Relaxed surfaces of HfGe (Pnma)

Miller indices refer to the conventional cell with roughly a = 7.0 Å, b = 3.9 Å, c = 5.3 Å. A slab's termination, or an adsorbate's site, needn't be the most stable one. Unless it was free, the lattice is the bulk crystal's, which may come from another functional.

A (210) slab with O added as an adsorbate (Ge32Hf32O), relaxed in r2SCAN with the first 32 atoms held:
65
Lattice="-10.6591 0 0 -5.3295 -10.4761 0 0 0 23.5999" pbc="T T F"
Ge -11.505 -5.734 6.094
Ge -6.175 -5.734 6.094
Ge -7.149 -0.496 6.094
Ge -1.819 -0.496 6.094
Hf -12.612 -8.314 6.591
Hf -7.283 -8.314 6.591
Hf -11.371 -3.076 6.591
Hf -6.041 -3.076 6.591
Ge -9.87 -7.672 6.675
Ge -4.54 -7.672 6.675
Ge -8.784 -2.434 6.675
Ge -3.454 -2.434 6.675
Hf -15.278 -10.414 7.019
Hf -9.949 -10.414 7.019
Hf -8.705 -5.176 7.019
Hf -3.375 -5.176 7.019
Ge -11.41 -8.687 8.928
Ge -6.08 -8.687 8.928
Hf -11.381 -5.956 8.929
Hf -6.051 -5.956 8.929
Ge -7.244 -3.449 8.928
Ge -1.914 -3.449 8.928
Hf -7.272 -0.718 8.929
Hf -1.943 -0.718 8.929
Hf -14.025 -8.07 9.442
Hf -8.695 -8.07 9.442
Hf -9.958 -2.832 9.442
Hf -4.629 -2.832 9.442
Ge -8.874 -5.36 9.692
Ge -3.544 -5.36 9.692
Ge -9.78 -0.122 9.692
Ge -4.45 -0.122 9.692
Ge -12.452 -6.346 11.397
Ge -7.124 -6.336 11.436
Ge -6.214 -1.109 11.403
Ge -0.878 -1.096 11.402
Hf -7.307 -3.631 11.646
Hf -11.363 -8.877 11.659
Hf -6.011 -8.85 11.663
Hf -1.965 -3.627 11.663
Ge -14.065 -8.26 12.187
Ge -8.748 -8.245 12.159
Hf -9.95 -5.742 12.167
Hf -4.595 -5.747 12.173
Ge -9.912 -3.013 12.171
Ge -4.58 -3.019 12.172
Hf -8.72 -0.508 12.17
Hf -3.396 -0.503 12.166
Hf -12.562 -6.568 14.073
Hf -6.056 -1.267 14.072
Hf -0.704 -1.313 14.071
Hf -7.217 -6.568 14.17
Ge -7.269 -9.362 14.268
Ge -6.113 -3.993 14.341
Ge -12.546 -9.285 14.449
Ge -11.44 -4.045 14.414
Hf -9.957 -8.622 14.502
Hf -8.698 -3.389 14.509
Hf -3.361 -3.33 14.522
Hf -4.658 -8.56 14.564
Ge -9.769 -5.97 15.014
Ge -8.856 -0.721 15.022
Ge -3.551 -0.723 15.024
Ge -4.225 -5.819 15.069
O -5.686 -7.022 15.54

A (210) slab with O added as an adsorbate (Ge32Hf32O), relaxed in r2SCAN with the first 32 atoms held:
65
Lattice="-10.6591 0 0 -5.3295 -10.4761 0 0 0 23.5999" pbc="T T F"
Ge -11.505 -5.734 6.094
Ge -6.175 -5.734 6.094
Ge -7.149 -0.496 6.094
Ge -1.819 -0.496 6.094
Hf -12.612 -8.314 6.591
Hf -7.283 -8.314 6.591
Hf -11.371 -3.076 6.591
Hf -6.041 -3.076 6.591
Ge -9.87 -7.672 6.675
Ge -4.54 -7.672 6.675
Ge -8.784 -2.434 6.675
Ge -3.454 -2.434 6.675
Hf -15.278 -10.414 7.019
Hf -9.949 -10.414 7.019
Hf -8.705 -5.176 7.019
Hf -3.375 -5.176 7.019
Ge -11.41 -8.687 8.928
Ge -6.08 -8.687 8.928
Hf -11.381 -5.956 8.929
Hf -6.051 -5.956 8.929
Ge -7.244 -3.449 8.928
Ge -1.914 -3.449 8.928
Hf -7.272 -0.718 8.929
Hf -1.943 -0.718 8.929
Hf -14.025 -8.07 9.442
Hf -8.695 -8.07 9.442
Hf -9.958 -2.832 9.442
Hf -4.629 -2.832 9.442
Ge -8.874 -5.36 9.692
Ge -3.544 -5.36 9.692
Ge -9.78 -0.122 9.692
Ge -4.45 -0.122 9.692
Ge -12.455 -6.342 11.414
Ge -7.134 -6.345 11.377
Ge -0.881 -1.096 11.413
Ge -6.187 -1.109 11.471
Hf -5.998 -8.854 11.613
Hf -7.324 -3.619 11.623
Hf -11.356 -8.877 11.665
Hf -1.967 -3.63 11.657
Ge -8.741 -8.256 12.145
Ge -14.058 -8.25 12.159
Hf -4.619 -5.751 12.153
Hf -9.952 -5.748 12.175
Ge -9.927 -3.016 12.177
Ge -4.572 -3.011 12.209
Hf -8.712 -0.51 12.157
Hf -3.37 -0.512 12.237
Hf -7.316 -6.529 14.035
Hf -12.609 -6.544 14.092
Hf -0.722 -1.285 14.1
Ge -6.206 -4.144 14.215
Ge -7.125 -9.192 14.256
Hf -5.945 -1.356 14.293
Ge -12.483 -9.287 14.472
Hf -9.889 -8.629 14.522
Hf -4.56 -8.608 14.501
Ge -11.478 -4.03 14.452
Hf -8.723 -3.399 14.51
Hf -3.456 -3.338 14.601
Ge -9.818 -5.958 15.015
Ge -4.498 -5.959 14.995
Ge -8.829 -0.729 15.001
Ge -3.3 -0.511 15.165
O -4.684 -2.143 15.662
